Relaxed structures from a DFT study of these cases:
- bis(ethylcyclopentadienyl)ruthenium adsorbed on a full inhibitor layer of benzotriazole (bound by benzotriazole + OH* → C6H4N3* + H2O; 2.1 per nm²), less one molecule per cell, on amorphous SiO2 with 4.1 OH per nm²
- the reaction O-H* + Ru(EtCp)2 → O-Ru(EtCp)* + EtCpH (Ru(EtCp)2 = bis(ethylcyclopentadienyl)ruthenium) at a full inhibitor layer of benzotriazole (bound by benzotriazole + OH* → C6H4N3* + H2O; 2.1 per nm²), less one molecule per cell, on amorphous SiO2 with 4.1 OH per nm²
- the reaction [C6H4N3]* + Ru(EtCp)2 → EtCp* + [C6H4N3]Ru(EtCp) (Ru(EtCp)2 = bis(ethylcyclopentadienyl)ruthenium) at a full inhibitor layer of benzotriazole (bound by benzotriazole + OH* → C6H4N3* + H2O; 2.1 per nm²) on amorphous SiO2 with 4.1 OH per nm²
- the reaction [C6H4N3]* + Ru(EtCp)2 → EtCp* + [C6H4N3]Ru(EtCp) (Ru(EtCp)2 = bis(ethylcyclopentadienyl)ruthenium) at a full inhibitor layer of benzotriazole (bound by benzotriazole + OH* → C6H4N3* + H2O; 2.1 per nm²), less one molecule per cell, on amorphous SiO2 with 4.1 OH per nm²
- the reaction O-H* + Ru(EtCp)2 → O-Ru(EtCp)* + EtCpH (Ru(EtCp)2 = bis(ethylcyclopentadienyl)ruthenium) at a full inhibitor layer of benzotriazole (bound by benzotriazole + OH* → C6H4N3* + H2O; 2.1 per nm²) on amorphous SiO2 with 4.1 OH per nm²
- bis(ethylcyclopentadienyl)ruthenium adsorbed on a full inhibitor layer of benzotriazole (bound by benzotriazole + OH* → C6H4N3* + H2O; 2.1 per nm²) on amorphous SiO2 with 4.1 OH per nm²

They can include metastable forms and reference structures, such as a clean host or a free molecule. Learned potentials proposed many of the starting structures, and made any amorphous part.

A slab (C32H39N9O57RuSi29), relaxed in r2SCAN+rVV10 with the first 34 atoms held:
167
Lattice="12.0481 0 0 -0.1842 12.0409 0 0 0 30" pbc="T T F"
H 6.495 8.504 6
H 1.397 2.37 6.221
H 5.891 4.253 6.189
H 11.44 11.547 6.235
O 0.269 11.591 6.618
O 0.771 2.226 6.933
O 8.161 3.645 7.092
H 10.633 4.226 7.212
Si 6.606 3.958 7.436
Si 6.571 8.685 7.449
Si 0.771 0.764 7.654
O 7.192 10.182 7.744
H 2.94 4.14 7.884
Si 9.444 3.98 8.027
O 5.941 2.668 8.148
O 7.549 7.546 8.092
O 5.076 8.57 8.086
O 2.237 0.405 8.21
O 6.488 5.182 8.481
O 9.145 0.083 8.704
O 11.695 0.874 8.784
O 9.067 5.368 8.81
O 3.884 10.753 8.875
O 9.703 2.679 8.951
Si 7.654 6.183 8.968
Si 7.948 10.878 9.001
Si 3.326 0.06 9.346
Si 10.2 1.178 9.301
Si 4.285 9.267 9.312
O 8.806 9.659 9.647
O 2.968 8.441 9.835
O 6.863 11.426 10.101
O 5.329 9.28 10.562
O 2.308 11.819 10.685
Si 3.017 4.292 9.334
O 2.998 5.889 9.484
O 4.468 1.164 9.658
Si 5.37 2.509 9.665
O 4.388 3.743 9.993
O 1.803 3.589 10.152
O 7.311 6.45 10.53
Si 2.846 7.026 10.589
O 6.561 2.596 10.767
O 10.372 1.123 10.907
Si 9.201 9.465 11.211
O 1.418 6.784 11.339
O 10.692 9.989 11.47
O 11.757 3.311 11.611
O 4.133 7.039 11.592
Si 1.331 3.322 11.681
O 9.01 7.95 11.739
Si 7.114 11.478 11.706
O 9.051 3.167 11.794
Si 10.475 2.38 11.94
Si 4.96 8.417 11.916
Si 7.606 2.428 12.004
Si 7.643 7.104 11.964
Si 2.005 0.297 12.134
O 7.962 0.849 12.081
O 8.177 10.342 12.08
O 1.976 1.926 12.215
O 0.323 11.817 12.348
O 6.401 8.004 12.513
O 1.817 4.569 12.642
O 5.851 11.256 12.689
Si 1.279 6.099 12.814
O 3.956 9.269 12.847
Si 11.387 10.631 12.782
O 7.885 6.002 13.119
O 2.778 11.662 13.257
O 10.764 1.83 13.432
O 7.021 2.821 13.445
O 0.209 9.389 13.366
O 11.873 5.96 13.555
O 1.984 7.245 13.744
O 10.254 11.284 13.765
H 4.551 2.548 13.881
Si 3.39 10.322 13.936
Si 1.178 8.547 14.349
Si 5.997 11.289 14.34
Si 10.155 0.718 14.423
H 5.314 5.05 14.574
Si 8.563 5.811 14.556
C 4.139 3.138 14.683
O 9.027 4.303 14.74
O 6.265 0.752 14.809
O 9.801 6.852 14.793
H 7.192 9.456 14.823
O 8.738 1.253 14.915
Si 7.265 2.033 14.892
O 2.296 9.567 14.877
O 7.239 10.421 14.881
O 4.591 10.716 14.923
C 4.519 4.484 15.036
Si 11.364 6.582 14.969
O 0.151 7.883 15.424
H 2.533 1.818 15.506
C 3.08 2.749 15.543
H 9.674 4.127 15.478
N 0.426 0.373 15.795
N 6.79 7.559 15.754
N 11.151 0.543 15.898
N 7.515 6.437 15.862
O 6.902 2.93 16.13
C 3.707 4.936 16.092
H 4.399 6.934 16.17
C 2.851 3.836 16.449
N 11.607 5.492 16.375
H 2.673 6.73 16.417
N 10.956 4.331 16.538
Ru 4.848 3.01 16.738
C 3.654 6.312 16.669
H 2.716 11.461 16.837
H 5.448 9.773 16.935
C 0.565 11.771 16.934
N 10.573 0.034 16.989
C 6.698 7.997 17.027
N 7.945 6.135 17.087
H 5.022 0.15 17.182
H 2.113 3.85 17.238
N 0.259 5.91 17.43
C 1.808 11.313 17.406
C 6.031 9.114 17.564
C 5.16 1.08 17.716
C 11.42 11.555 17.679
H 7.321 1.438 17.789
C 11.249 3.96 17.795
C 7.435 7.111 17.858
H 10.171 2.099 18.119
C 3.823 6.38 18.182
H 3.037 1.564 18.28
C 4.087 1.816 18.295
C 6.436 1.458 18.425
C 0.054 4.952 18.35
C 10.843 2.838 18.537
H 7.762 4.038 18.484
H 4.822 6.055 18.477
H 3.671 7.4 18.538
C 1.808 10.651 18.608
H 3.094 5.736 18.678
C 6.057 2.863 18.84
C 6.161 9.32 18.915
C 11.442 10.877 18.91
C 4.672 2.949 18.962
H 2.744 10.271 19.003
C 7.555 7.34 19.242
H 6.638 0.826 19.308
C 7.057 3.855 19.302
H 4.125 3.754 19.433
H 5.676 10.177 19.368
C 0.617 10.434 19.351
H 6.562 4.806 19.515
H 10.529 10.698 19.464
C 0.545 4.834 19.664
C 6.919 8.449 19.742
C 11.348 2.735 19.808
H 8.13 6.673 19.871
H 1.182 5.597 20.092
H 8.326 2.427 20.343
H 0.683 9.892 20.286
H 11.075 1.883 20.419
C 0.164 3.717 20.365
C 7.817 3.372 20.541
H 8.578 4.097 20.836
H 6.991 8.672 20.8
H 7.14 3.22 21.385
H 0.519 3.578 21.379

A slab (C25H29N9O57RuSi29), relaxed in r2SCAN+rVV10 with the first 34 atoms held:
150
Lattice="12.0481 0 0 -0.1842 12.0409 0 0 0 30" pbc="T T F"
H 6.495 8.504 6
H 1.397 2.37 6.221
H 5.891 4.253 6.189
H 11.44 11.547 6.235
O 0.269 11.591 6.618
O 0.771 2.226 6.933
O 8.161 3.645 7.092
H 10.633 4.226 7.212
Si 6.606 3.958 7.436
Si 6.571 8.685 7.449
Si 0.771 0.764 7.654
O 7.192 10.182 7.744
H 2.94 4.14 7.884
Si 9.444 3.98 8.027
O 5.941 2.668 8.148
O 7.549 7.546 8.092
O 5.076 8.57 8.086
O 2.237 0.405 8.21
O 6.488 5.182 8.481
O 9.145 0.083 8.704
O 11.695 0.874 8.784
O 9.067 5.368 8.81
O 3.884 10.753 8.875
O 9.703 2.679 8.951
Si 7.654 6.183 8.968
Si 7.948 10.878 9.001
Si 3.326 0.06 9.346
Si 10.2 1.178 9.301
Si 4.285 9.267 9.312
O 8.806 9.659 9.647
O 2.968 8.441 9.835
O 6.863 11.426 10.101
O 5.329 9.28 10.562
O 2.308 11.819 10.685
Si 3.019 4.289 9.329
O 3.029 5.887 9.467
O 4.472 1.16 9.656
Si 5.371 2.505 9.67
O 4.384 3.735 9.996
O 1.793 3.592 10.134
O 7.298 6.466 10.523
Si 2.853 7.019 10.571
O 6.541 2.593 10.798
O 10.38 1.131 10.903
Si 9.21 9.469 11.204
O 1.41 6.764 11.285
O 10.699 10.004 11.441
O 11.745 3.324 11.601
O 4.129 7.037 11.592
Si 1.32 3.318 11.663
O 9.018 7.953 11.724
Si 7.122 11.471 11.717
O 9.027 3.176 11.79
Si 10.458 2.396 11.926
Si 4.957 8.418 11.914
O 7.994 0.839 12.049
Si 7.6 2.407 12.022
Si 7.646 7.119 11.952
Si 2.025 0.296 12.142
O 8.182 10.33 12.084
O 1.963 1.923 12.197
O 0.364 11.768 12.383
O 6.394 7.999 12.525
O 1.826 4.565 12.613
Si 1.27 6.09 12.762
O 3.949 9.28 12.827
Si 11.396 10.597 12.773
O 5.903 11.278 12.762
O 7.909 6.012 13.087
O 2.832 11.693 13.256
O 10.729 1.837 13.41
O 0.143 9.313 13.361
O 7.032 2.719 13.494
O 11.867 5.951 13.492
H 4.798 5.036 13.705
O 1.971 7.246 13.678
O 10.283 11.252 13.768
Si 3.397 10.329 13.932
Si 1.16 8.518 14.33
Si 10.215 0.691 14.408
Si 6.014 11.27 14.424
H 4.169 2.517 14.484
Si 8.566 5.818 14.532
O 8.97 4.295 14.693
C 4.437 4.747 14.683
O 9.839 6.795 14.804
H 3.818 7.485 14.832
O 2.249 9.588 14.819
O 8.766 1.104 14.922
Si 7.332 1.935 14.931
Si 11.398 6.511 14.946
O 4.604 10.649 14.935
O 6.225 0.737 14.953
O 7.277 10.466 14.992
C 4.098 3.406 15.094
H 7.365 9.502 15.079
O 0.196 7.799 15.431
N 0.61 0.935 15.536
H 9.578 4.119 15.468
H 5.345 7.426 15.631
C 4.3 7.138 15.744
N 11.368 0.653 15.766
C 4.159 5.648 15.768
N 7.523 6.48 15.83
N 7.641 7.793 16.12
H 3.369 0.643 16.175
O 7.2 2.861 16.204
Ru 5.694 4.181 16.274
N 11.67 5.324 16.261
C 1.249 0.284 16.525
C 3.703 3.476 16.459
N 10.824 4.314 16.514
C 2.624 0.171 16.803
N 6.96 5.738 16.811
N 10.927 11.889 16.801
C 3.748 4.856 16.869
H 3.799 8.913 16.868
H 2.617 7.607 17.031
C 3.684 7.833 16.952
H 3.413 2.648 17.089
N 0.648 5.429 17.104
C 0.097 11.643 17.316
C 7.171 7.899 17.373
C 11.329 3.714 17.599
H 3.493 5.24 17.842
C 6.769 6.617 17.828
H 7.333 10.011 17.84
H 4.159 7.517 17.882
C 2.795 11.428 17.872
H 9.949 2.094 18.034
C 0.463 4.413 17.967
H 3.845 11.289 18.1
C 7.039 9.033 18.197
C 10.854 2.611 18.326
C 0.482 10.851 18.412
C 1.828 10.759 18.669
H 11.794 10.322 19.004
C 1.211 4.007 19.088
C 6.26 6.42 19.117
C 11.612 2.225 19.402
H 2.102 4.537 19.397
H 5.964 5.434 19.455
C 6.537 8.822 19.459
H 2.174 10.14 19.488
C 0.75 2.913 19.776
C 6.159 7.535 19.918
H 11.304 1.368 19.989
H 6.429 9.664 20.133
H 1.299 2.558 20.64
H 5.781 7.433 20.928

A slab (C19H26N6O57Si29), relaxed in r2SCAN+rVV10 with the first 34 atoms held:
137
Lattice="12.0481 0 0 -0.1842 12.0409 0 0 0 30" pbc="T T F"
H 6.495 8.504 6
H 1.397 2.37 6.221
H 5.891 4.253 6.189
H 11.44 11.547 6.236
O 0.269 11.591 6.618
O 0.771 2.226 6.933
O 8.161 3.645 7.092
H 10.633 4.226 7.212
Si 6.606 3.958 7.436
Si 6.571 8.685 7.449
Si 0.771 0.764 7.654
O 7.192 10.182 7.744
H 2.94 4.14 7.884
Si 9.444 3.98 8.027
O 5.941 2.668 8.148
O 7.549 7.546 8.092
O 5.076 8.57 8.086
O 2.237 0.405 8.21
O 6.488 5.182 8.481
O 9.145 0.083 8.704
O 11.695 0.874 8.784
O 9.067 5.368 8.81
O 3.884 10.753 8.875
O 9.703 2.679 8.951
Si 7.654 6.183 8.968
Si 7.948 10.878 9.001
Si 3.326 0.06 9.346
Si 10.2 1.178 9.301
Si 4.285 9.267 9.312
O 8.806 9.659 9.647
O 2.968 8.441 9.835
O 6.863 11.426 10.101
O 5.329 9.28 10.562
O 2.308 11.819 10.685
Si 3.007 4.304 9.339
O 2.966 5.896 9.52
O 4.468 1.169 9.663
Si 5.372 2.517 9.679
O 4.383 3.752 9.984
O 1.793 3.607 10.162
O 7.282 6.483 10.506
Si 2.833 7.041 10.621
O 6.522 2.618 10.841
O 10.365 1.107 10.9
Si 9.23 9.473 11.196
O 1.418 6.815 11.409
O 10.737 9.969 11.403
O 11.727 3.311 11.59
O 4.129 7.056 11.612
Si 1.296 3.333 11.68
O 9.029 7.957 11.71
Si 7.131 11.464 11.716
O 9.042 3.156 11.813
Si 10.463 2.355 11.94
Si 7.657 7.124 11.925
Si 4.968 8.427 11.926
Si 2.022 0.312 12.127
O 7.969 0.842 12.054
Si 7.605 2.411 12.051
O 8.223 10.352 12.078
O 1.963 1.939 12.203
O 0.352 11.806 12.349
O 6.414 7.998 12.516
O 1.739 4.57 12.678
Si 11.459 10.563 12.719
O 5.918 11.246 12.764
Si 1.239 6.109 12.873
O 3.97 9.287 12.861
O 7.965 5.964 12.995
O 0.336 9.318 13.21
O 2.795 11.694 13.259
O 10.801 1.768 13.394
O 7.132 2.708 13.571
O 11.822 6.022 13.626
O 1.992 7.196 13.841
O 10.37 11.151 13.77
Si 3.4 10.352 13.944
Si 1.204 8.551 14.338
Si 6.044 11.214 14.424
Si 10.41 0.607 14.461
Si 8.556 5.829 14.471
H 1.564 2.146 14.704
O 9.097 4.352 14.7
O 9.691 6.948 14.819
O 8.914 0.998 14.908
Si 7.507 1.826 14.929
O 2.284 9.609 14.874
O 4.586 10.732 14.944
O 6.39 0.659 14.976
H 0.308 3.316 14.951
Si 11.272 6.708 15.003
H 7.077 9.286 15.039
O 7.206 10.248 14.961
H 0.235 11.939 15.328
O 0.079 8.015 15.39
C 1.04 2.699 15.491
H 2.502 4.303 15.544
H 9.614 4.255 15.552
N 7.217 6.224 15.591
N 6.652 7.429 15.674
C 11.691 0.507 15.823
C 2.033 3.587 16.223
O 7.427 2.675 16.28
H 7.13 3.613 16.26
N 6.61 5.259 16.279
C 0.319 1.728 16.363
N 11.415 5.744 16.517
C 5.589 7.236 16.484
H 4.599 9.167 16.64
H 2.825 2.987 16.674
N 10.575 4.736 16.799
C 5.566 5.868 16.865
C 4.593 8.125 16.927
H 1.556 4.156 17.021
H 10.462 10.897 17.01
C 11.001 11.834 17.035
N 0.061 6.206 17.558
C 0.217 1.695 17.713
C 4.564 5.35 17.7
C 3.602 7.594 17.715
H 4.561 4.307 17.988
C 11.517 0.522 18.122
C 10.721 4.525 18.112
C 3.59 6.228 18.101
H 2.794 8.231 18.053
H 0.65 2.412 18.399
H 9.336 2.921 18.585
C 11.698 5.442 18.586
H 2.777 5.873 18.721
C 10.077 3.613 18.965
H 11.285 0.267 19.149
C 0.032 5.45 19.94
C 10.458 3.648 20.281
H 0.773 6.146 20.312
C 11.451 4.548 20.76
H 9.997 2.968 20.986
H 11.706 4.518 21.811

A molecule (C13H13N3Ru), relaxed in r2SCAN+rVV10:
30
C13H13N3Ru
C 3.187 -1.203 -2.846
C 3.885 0.018 -2.983
C 3.386 1.203 -2.486
C 2.15 1.151 -1.834
N 1.419 2.147 -1.243
N 0.356 1.554 -0.795
N 0.311 0.215 -1.035
C 1.452 -0.079 -1.699
C 1.968 -1.276 -2.208
H 3.627 -2.104 -3.256
H 4.84 0.015 -3.495
H 3.92 2.139 -2.591
H 1.431 -2.21 -2.103
Ru -1.314 0.757 0.088
C -2.737 -0.589 0.909
C -2.041 0.114 1.952
C -1.201 -0.479 3.035
C -0.473 -1.755 2.631
C -2.324 1.518 1.789
C -3.151 1.683 0.646
C -3.394 0.38 0.092
H -2.727 -1.654 0.742
H -0.481 0.276 3.363
H -1.847 -0.68 3.899
H 0.158 -1.576 1.758
H -1.174 -2.553 2.382
H 0.158 -2.113 3.444
H -1.927 2.309 2.407
H -3.498 2.619 0.238
H -3.961 0.173 -0.803

A slab (C26H36N6O58RuSi29), relaxed in r2SCAN+rVV10 with the first 34 atoms held:
156
Lattice="12.0481 0 0 -0.1842 12.0409 0 0 0 30" pbc="T T F"
H 6.495 8.504 6
H 1.397 2.37 6.221
H 5.891 4.253 6.189
H 11.44 11.547 6.236
O 0.269 11.591 6.618
O 0.771 2.226 6.933
O 8.161 3.645 7.092
H 10.633 4.226 7.212
Si 6.606 3.958 7.436
Si 6.571 8.685 7.449
Si 0.771 0.764 7.654
O 7.192 10.182 7.744
H 2.94 4.14 7.884
Si 9.444 3.98 8.027
O 5.941 2.668 8.148
O 7.549 7.546 8.092
O 5.076 8.57 8.086
O 2.237 0.405 8.21
O 6.488 5.182 8.481
O 9.145 0.083 8.704
O 11.695 0.874 8.784
O 9.067 5.368 8.81
O 3.884 10.753 8.875
O 9.703 2.679 8.951
Si 7.654 6.183 8.968
Si 7.948 10.878 9.001
Si 3.326 0.06 9.346
Si 10.2 1.178 9.301
Si 4.285 9.267 9.312
O 8.806 9.659 9.647
O 2.968 8.441 9.835
O 6.863 11.426 10.101
O 5.329 9.28 10.562
O 2.308 11.819 10.685
Si 3.01 4.302 9.332
O 3.002 5.897 9.477
O 4.467 1.165 9.655
Si 5.357 2.514 9.663
O 4.381 3.75 9.985
O 1.799 3.604 10.154
O 7.306 6.448 10.521
Si 2.844 7.028 10.589
O 6.516 2.602 10.806
O 10.345 1.112 10.899
Si 9.201 9.482 11.216
O 1.409 6.802 11.314
O 11.715 3.315 11.536
O 10.675 10.024 11.507
O 4.133 7.038 11.59
Si 1.286 3.332 11.669
O 9.022 7.961 11.711
Si 7.105 11.477 11.715
O 9.011 3.192 11.75
Si 10.435 2.4 11.883
Si 7.681 7.087 11.946
Si 4.977 8.4 11.92
Si 7.596 2.42 11.998
Si 1.997 0.3 12.131
O 7.969 0.85 12.059
O 8.163 10.34 12.094
O 1.932 1.933 12.21
O 0.321 11.806 12.347
O 6.415 7.948 12.52
O 1.693 4.583 12.652
O 5.87 11.314 12.749
Si 1.178 6.131 12.783
Si 11.428 10.6 12.817
O 4.004 9.261 12.878
O 8.035 5.954 13.04
O 2.763 11.639 13.24
O 10.692 1.856 13.367
O 11.721 6.134 13.407
O 0.227 9.334 13.35
O 7.096 2.742 13.508
O 1.949 7.196 13.755
Si 3.357 10.303 13.942
O 10.38 11.262 13.888
Si 10.293 0.722 14.429
Si 1.152 8.491 14.382
Si 5.96 11.253 14.403
Si 8.549 5.89 14.563
O 8.816 1.074 14.929
Si 7.393 1.861 14.864
O 9.725 6.95 14.865
O 2.272 9.535 14.876
O 7.156 10.325 14.927
O 4.528 10.747 14.945
O 6.281 0.71 14.973
O 9.096 4.448 14.985
Si 11.304 6.538 14.955
H 7.059 9.375 15.12
N 7.107 6.306 15.538
O 0.119 7.835 15.451
H 8.599 3.859 15.595
N 11.465 1.015 15.725
N 0.552 0.316 15.765
N 6.247 5.322 15.822
N 6.683 7.534 15.827
H 11.189 4.514 15.912
H 6.766 3.671 16.04
O 11.643 5.363 16.006
O 7.339 2.863 16.133
C 5.179 5.947 16.345
C 5.461 7.339 16.37
N 11.415 2.119 16.475
C 1.309 1.001 16.641
H 10.14 9.298 16.649
H 3.73 4.37 16.736
H 3.008 11.955 16.745
C 3.952 5.428 16.789
C 4.535 8.249 16.906
H 4.744 9.309 16.948
H 8.103 11.036 16.911
C 2.615 0.758 17.104
C 0.562 2.126 17.094
C 3.045 6.339 17.269
C 3.342 7.726 17.341
C 10.113 10.148 17.316
H 1.055 10.17 17.425
H 9.006 7.214 17.53
C 9.035 11.076 17.451
H 2.068 5.999 17.591
H 2.588 8.393 17.737
H 9.335 5.497 17.842
C 3.119 1.644 18.023
C 1.094 3.018 18.042
H 0.32 8.806 18.24
C 11.171 10.549 18.194
C 8.897 6.407 18.257
C 0.461 9.89 18.305
C 9.604 0.018 18.411
H 4.122 1.5 18.408
H 0.521 3.867 18.392
H 7.828 6.229 18.401
C 2.364 2.753 18.494
H 9.011 0.864 18.726
C 10.734 11.738 18.866
H 2.816 3.411 19.226
H 7.042 8.356 19.268
H 10.656 6.855 19.417
Ru 9.383 10.102 19.371
H 11.487 0.256 19.594
C 9.573 6.786 19.566
H 2.164 9.707 19.644
C 1.223 10.256 19.572
H 1.463 11.321 19.59
C 7.812 8.699 19.942
C 9.086 8.075 20.151
H 9.417 5.985 20.3
H 0.626 10.029 20.458
C 7.734 9.858 20.775
H 6.898 10.538 20.839
C 9.787 8.863 21.118
H 10.773 8.646 21.5
C 8.957 9.96 21.504
H 9.209 10.727 22.22

A slab (C26H36N6O58RuSi29), relaxed in r2SCAN+rVV10 with the first 34 atoms held:
156
Lattice="12.0481 0 0 -0.1842 12.0409 0 0 0 30" pbc="T T F"
H 6.495 8.504 6
H 1.397 2.37 6.221
H 5.891 4.253 6.189
H 11.44 11.547 6.236
O 0.269 11.591 6.618
O 0.771 2.226 6.933
O 8.161 3.645 7.092
H 10.633 4.226 7.212
Si 6.606 3.958 7.436
Si 6.571 8.685 7.449
Si 0.771 0.764 7.654
O 7.192 10.182 7.744
H 2.94 4.14 7.884
Si 9.444 3.98 8.027
O 5.941 2.668 8.148
O 7.549 7.546 8.092
O 5.076 8.57 8.086
O 2.237 0.405 8.21
O 6.488 5.182 8.481
O 9.145 0.083 8.704
O 11.695 0.874 8.784
O 9.067 5.368 8.81
O 3.884 10.753 8.875
O 9.703 2.679 8.951
Si 7.654 6.183 8.968
Si 7.948 10.878 9.001
Si 3.326 0.06 9.346
Si 10.2 1.178 9.301
Si 4.285 9.267 9.312
O 8.806 9.659 9.647
O 2.968 8.441 9.835
O 6.863 11.426 10.101
O 5.329 9.28 10.562
O 2.308 11.819 10.685
Si 3.009 4.304 9.331
O 3.003 5.898 9.476
O 4.466 1.165 9.655
Si 5.355 2.515 9.662
O 4.38 3.75 9.985
O 1.798 3.609 10.155
O 7.311 6.444 10.525
Si 2.843 7.028 10.588
O 6.515 2.604 10.803
O 10.343 1.112 10.899
Si 9.205 9.48 11.214
O 1.404 6.801 11.309
O 11.712 3.317 11.532
O 10.682 10.021 11.493
O 4.131 7.038 11.59
O 9.009 3.194 11.748
Si 1.283 3.336 11.669
O 9.023 7.961 11.714
Si 7.109 11.475 11.715
Si 10.433 2.402 11.882
Si 4.974 8.4 11.919
Si 7.594 2.421 11.995
Si 7.68 7.088 11.95
Si 2 0.304 12.13
O 7.965 0.852 12.06
O 8.172 10.342 12.092
O 1.932 1.937 12.208
O 0.325 11.807 12.339
O 6.413 7.95 12.519
O 1.682 4.587 12.655
Si 1.169 6.137 12.78
Si 11.427 10.604 12.805
O 5.88 11.301 12.755
O 3.999 9.263 12.873
O 8.028 5.964 13.058
O 2.771 11.647 13.239
O 10.689 1.865 13.369
O 11.712 6.15 13.406
O 0.215 9.337 13.351
O 7.093 2.746 13.503
O 1.945 7.203 13.747
Si 3.358 10.306 13.938
O 10.367 11.271 13.859
Si 10.286 0.723 14.422
Si 1.149 8.497 14.376
Si 5.967 11.246 14.409
Si 8.536 5.906 14.583
O 8.809 1.078 14.922
Si 7.385 1.861 14.857
O 9.718 6.961 14.883
O 2.267 9.544 14.867
O 7.163 10.328 14.948
O 4.532 10.736 14.944
O 6.274 0.71 14.967
O 9.082 4.469 15.024
Si 11.299 6.549 14.958
H 7.052 9.388 15.179
O 0.126 7.837 15.452
H 8.567 3.861 15.601
N 7.091 6.316 15.562
N 0.583 0.361 15.675
N 11.458 0.996 15.719
N 6.231 5.318 15.802
N 6.639 7.536 15.849
H 11.141 4.534 15.912
H 6.748 3.669 16.028
O 11.634 5.361 15.995
H 9.775 9.485 16.011
O 7.324 2.864 16.125
C 5.138 5.922 16.294
C 5.4 7.318 16.344
H 3.275 0.045 16.548
N 11.373 2.041 16.545
C 1.332 1.028 16.572
H 3.699 4.321 16.619
C 3.905 5.382 16.694
C 4.446 8.207 16.87
H 4.639 9.269 16.934
C 9.975 10.116 16.864
C 2.665 0.831 16.975
H 8.101 11.321 17.039
C 0.54 2.075 17.124
C 2.973 6.272 17.163
C 3.251 7.661 17.27
C 9.087 11.095 17.41
H 1.992 5.913 17.451
H -0.008 9.514 17.482
H 2.48 8.311 17.667
C 11.167 10.126 17.651
C 3.155 1.689 17.93
C 1.058 2.936 18.108
H 4.179 1.58 18.268
H 9.083 6.732 18.353
C 2.358 2.722 18.495
H 0.455 3.729 18.532
H -0.004 7.368 18.48
C 9.734 11.703 18.528
H 6.884 8.262 18.65
C 11.028 11.107 18.685
H 11.287 5.81 18.761
Ru 9.478 9.569 18.91
H 9.502 0.443 19.145
C 8.928 7.473 19.125
H 0.973 0.059 19.176
H 2.802 3.363 19.248
C 11.879 6.595 19.234
C 7.76 8.283 19.281
H 0.796 6.166 19.512
C 0.037 11.479 19.678
H 0.559 10.569 19.991
C 9.858 7.814 20.161
C 7.96 9.13 20.413
C 11.176 7.17 20.454
H 11.312 1.147 20.608
H 7.26 9.86 20.791
C 11.742 0.185 20.895
H 11.82 7.906 20.945
C 9.25 8.84 20.952
H 11.018 6.369 21.188
H 10.78 11.648 21.398
H 0.496 0.382 21.608
H 9.697 9.304 21.819
